Relaxed surfaces of Au4Ge3P5 (P1)

Miller indices refer to the conventional cell with roughly a = 21.9 Å, b = 6.1 Å, c = 6.2 Å, alpha = 90.0°, beta = 121.1°, gamma = 90.0°. A slab's termination, or an adsorbate's site, needn't be the most stable one. Unless it was free, the lattice is the bulk crystal's, which may come from another functional.

A (100) slab (12 Au, 9 Ge and 15 P atoms), relaxed in RPBE with the first 18 atoms held:
36
Lattice="6.1917 0 0 -0.0137 6.2389 0 0 0 31.3931" pbc="T T F"
P 2.207 1.067 5.771
P 3.809 4.199 5.841
Au 4.505 1.829 6.348
Au 1.494 4.951 6.363
P 0.773 2.521 6.662
P 5.228 5.65 6.742
P 0.737 2.266 8.879
P 5.339 5.41 9.006
Au 4.654 3.028 9.39
Au 1.479 6.216 9.377
Ge 2.284 3.836 9.803
P 3.834 0.692 9.876
P 3.833 0.305 12.08
P 2.232 3.424 12.164
Au 4.522 4.237 12.542
Au 1.553 1.114 12.552
Ge 5.381 1.9 13.05
Ge 0.69 5.014 13.069
P 5.3 1.566 15.434
P 0.681 4.691 15.452
Au 1.384 2.384 15.868
Au 4.594 5.503 15.867
Ge 2.24 0.045 16.37
Ge 3.752 3.159 16.361
P 3.773 2.836 18.753
P 2.176 5.974 18.754
Au 4.457 0.537 19.246
Au 1.509 3.663 19.174
Ge 0.655 1.32 19.689
Ge 5.332 4.431 19.664
P 0.81 1.083 22.064
P 5.347 4.112 22.071
Ge 3.733 5.797 22.375
Au 4.656 1.86 22.47
Au 1.407 4.94 22.472
Ge 2.311 2.61 23.16

A (100) slab with H added as an adsorbate (12 Au, 9 Ge, 1 H and 15 P atoms), relaxed in RPBE with the first 18 atoms held:
37
Lattice="6.1917 0 0 -0.0137 6.2389 0 0 0 31.3931" pbc="T T F"
Ge 2.284 2.613 5.713
Au 4.633 1.866 6.421
Au 1.385 4.945 6.406
Ge 3.713 5.798 6.468
P 0.795 1.088 6.832
P 5.326 4.12 6.822
Ge 0.672 1.321 9.21
Ge 5.341 4.445 9.233
Au 4.485 0.548 9.7
Au 1.511 3.667 9.7
P 3.785 2.851 10.133
P 2.201 5.97 10.131
Ge 2.239 0.035 12.522
Ge 3.75 3.153 12.529
Au 1.38 2.377 13.016
Au 4.594 5.497 13.021
P 0.68 4.683 13.439
P 5.298 1.559 13.456
Ge 5.389 1.888 15.84
Ge 0.697 5.001 15.823
Au 1.562 1.1 16.345
Au 4.532 4.224 16.358
P 2.24 3.414 16.73
P 3.846 0.293 16.823
P 3.846 0.673 19.035
Ge 2.287 3.823 19.09
Au 4.653 3.015 19.526
Au 1.481 6.202 19.514
P 5.338 5.403 19.901
P 0.746 2.255 20.043
P 0.754 2.635 22.226
P 5.254 5.695 22.162
Au 4.571 1.937 22.595
Au 1.52 4.988 22.561
P 2.269 1.115 22.914
P 3.857 4.291 23.118
H 2.054 1.326 24.315

A (100) slab with H added as an adsorbate (12 Au, 9 Ge, 1 H and 15 P atoms), relaxed in RPBE with the first 18 atoms held:
37
Lattice="6.1917 0 0 -0.0137 6.2389 0 0 0 31.3931" pbc="T T F"
P 2.207 1.067 5.771
P 3.809 4.199 5.841
Au 4.505 1.829 6.348
Au 1.494 4.951 6.363
P 0.773 2.521 6.662
P 5.228 5.65 6.742
P 0.737 2.266 8.879
P 5.339 5.41 9.006
Au 4.654 3.028 9.39
Au 1.479 6.216 9.377
Ge 2.284 3.836 9.803
P 3.834 0.692 9.876
P 3.833 0.305 12.08
P 2.232 3.424 12.164
Au 4.522 4.237 12.542
Au 1.553 1.114 12.552
Ge 5.381 1.9 13.05
Ge 0.69 5.014 13.069
P 5.296 1.566 15.432
P 0.679 4.69 15.454
Au 1.381 2.382 15.873
Au 4.59 5.503 15.867
Ge 2.237 0.041 16.381
Ge 3.75 3.16 16.367
P 3.8 2.85 18.753
P 2.21 5.968 18.77
Au 4.496 0.543 19.189
Au 1.525 3.664 19.204
Ge 0.673 1.321 19.691
Ge 5.344 4.442 19.686
P 0.743 1.063 22.097
P 5.305 4.163 22.067
Au 4.642 1.858 22.523
Au 1.403 4.994 22.528
Ge 2.288 2.657 22.958
Ge 3.784 5.756 23.012
H 4.014 5.511 24.548

A (100) slab (12 Au, 9 Ge and 15 P atoms), relaxed in RPBE with the first 18 atoms held:
36
Lattice="6.1917 0 0 -0.0137 6.2389 0 0 0 31.3931" pbc="T T F"
P 2.207 1.067 5.771
P 3.809 4.199 5.841
Au 4.505 1.829 6.348
Au 1.494 4.951 6.363
P 0.773 2.521 6.662
P 5.228 5.65 6.742
P 0.737 2.266 8.879
P 5.339 5.41 9.006
Au 4.654 3.028 9.39
Au 1.479 6.216 9.377
Ge 2.284 3.836 9.803
P 3.834 0.692 9.876
P 3.833 0.305 12.08
P 2.232 3.424 12.164
Au 4.522 4.237 12.542
Au 1.553 1.114 12.552
Ge 5.381 1.9 13.05
Ge 0.69 5.014 13.069
P 5.298 1.563 15.431
P 0.68 4.685 15.452
Au 1.381 2.379 15.872
Au 4.592 5.499 15.861
Ge 2.238 0.038 16.37
Ge 3.75 3.157 16.359
P 3.822 2.846 18.744
P 2.227 5.951 18.758
Au 4.503 0.537 19.174
Au 1.552 3.65 19.234
Ge 0.679 1.307 19.663
Ge 5.354 4.433 19.683
P 0.677 0.985 22.071
P 5.205 4.197 22.06
Ge 2.287 2.672 22.425
Au 4.618 1.811 22.489
Au 1.364 4.972 22.47
Ge 3.712 5.716 23.177

A (100) slab with Cl added as an adsorbate (12 Au, 1 Cl, 9 Ge and 15 P atoms), relaxed in RPBE with the first 18 atoms held:
37
Lattice="6.1917 0 0 -0.0137 6.2389 0 0 0 31.3931" pbc="T T F"
P 2.207 1.067 5.771
P 3.809 4.199 5.841
Au 4.505 1.829 6.348
Au 1.494 4.951 6.363
P 0.773 2.521 6.662
P 5.228 5.65 6.742
P 0.737 2.266 8.879
P 5.339 5.41 9.006
Au 4.654 3.028 9.39
Au 1.479 6.216 9.377
Ge 2.284 3.836 9.803
P 3.834 0.692 9.876
P 3.833 0.305 12.08
P 2.232 3.424 12.164
Au 4.522 4.237 12.542
Au 1.553 1.114 12.552
Ge 5.381 1.9 13.05
Ge 0.69 5.014 13.069
P 5.298 1.573 15.432
P 0.681 4.696 15.453
Au 1.383 2.389 15.868
Au 4.593 5.51 15.861
Ge 2.24 0.049 16.375
Ge 3.751 3.168 16.361
P 3.801 2.864 18.748
P 2.215 5.985 18.767
Au 4.501 0.561 19.184
Au 1.53 3.681 19.198
Ge 0.679 1.34 19.685
Ge 5.347 4.459 19.676
P 0.741 1.079 22.084
P 5.304 4.171 22.06
Au 4.642 1.883 22.535
Au 1.387 5.005 22.531
Ge 2.28 2.676 22.979
Ge 3.765 5.78 22.986
Cl 4.063 5.453 25.18

A (100) slab with Cl added as an adsorbate (12 Au, 1 Cl, 9 Ge and 15 P atoms), relaxed in RPBE with the first 18 atoms held:
37
Lattice="6.1917 0 0 -0.0137 6.2389 0 0 0 31.3931" pbc="T T F"
Ge 2.284 2.613 5.713
Au 4.633 1.866 6.421
Au 1.385 4.945 6.406
Ge 3.713 5.798 6.468
P 0.795 1.088 6.832
P 5.326 4.12 6.822
Ge 0.672 1.321 9.21
Ge 5.341 4.445 9.233
Au 4.485 0.548 9.7
Au 1.511 3.667 9.7
P 3.785 2.851 10.133
P 2.201 5.97 10.131
Ge 2.239 0.035 12.522
Ge 3.75 3.153 12.529
Au 1.38 2.377 13.016
Au 4.594 5.497 13.021
P 0.68 4.683 13.439
P 5.298 1.559 13.456
Ge 5.38 1.89 15.838
Ge 0.689 5.003 15.822
Au 1.551 1.104 16.343
Au 4.522 4.225 16.354
P 2.229 3.418 16.742
P 3.834 0.294 16.81
P 3.847 0.679 19.017
Ge 2.29 3.83 19.102
Au 4.655 3.018 19.529
Au 1.486 6.207 19.536
P 5.329 5.414 19.887
P 0.753 2.259 20.066
P 5.212 5.728 22.134
P 0.707 2.666 22.236
Au 1.481 5.018 22.548
Au 4.512 1.958 22.578
P 2.217 1.142 23.006
P 3.818 4.318 23.093
Cl 1.894 1.422 25.06

A (100) slab (12 Au, 9 Ge and 15 P atoms), relaxed in RPBE with the first 18 atoms held:
36
Lattice="6.1917 0 0 -0.0137 6.2389 0 0 0 31.3931" pbc="T T F"
P 2.207 1.067 5.771
P 3.809 4.199 5.841
Au 4.505 1.829 6.348
Au 1.494 4.951 6.363
P 0.773 2.521 6.662
P 5.228 5.65 6.742
P 0.737 2.266 8.879
P 5.339 5.41 9.006
Au 4.654 3.028 9.39
Au 1.479 6.216 9.377
Ge 2.284 3.836 9.803
P 3.834 0.692 9.876
P 3.833 0.305 12.08
P 2.232 3.424 12.164
Au 4.522 4.237 12.542
Au 1.553 1.114 12.552
Ge 5.381 1.9 13.05
Ge 0.69 5.014 13.069
P 5.296 1.571 15.431
P 0.68 4.695 15.452
Au 1.382 2.388 15.869
Au 4.591 5.508 15.862
Ge 2.237 0.049 16.374
Ge 3.75 3.167 16.365
P 3.796 2.854 18.753
P 2.201 5.975 18.76
Au 4.484 0.551 19.195
Au 1.525 3.67 19.196
Ge 0.664 1.328 19.669
Ge 5.343 4.449 19.666
P 0.746 1.052 22.063
P 5.26 4.174 22.06
Au 4.648 1.863 22.549
Au 1.361 4.984 22.546
Ge 2.283 2.651 22.957
Ge 3.725 5.767 22.971
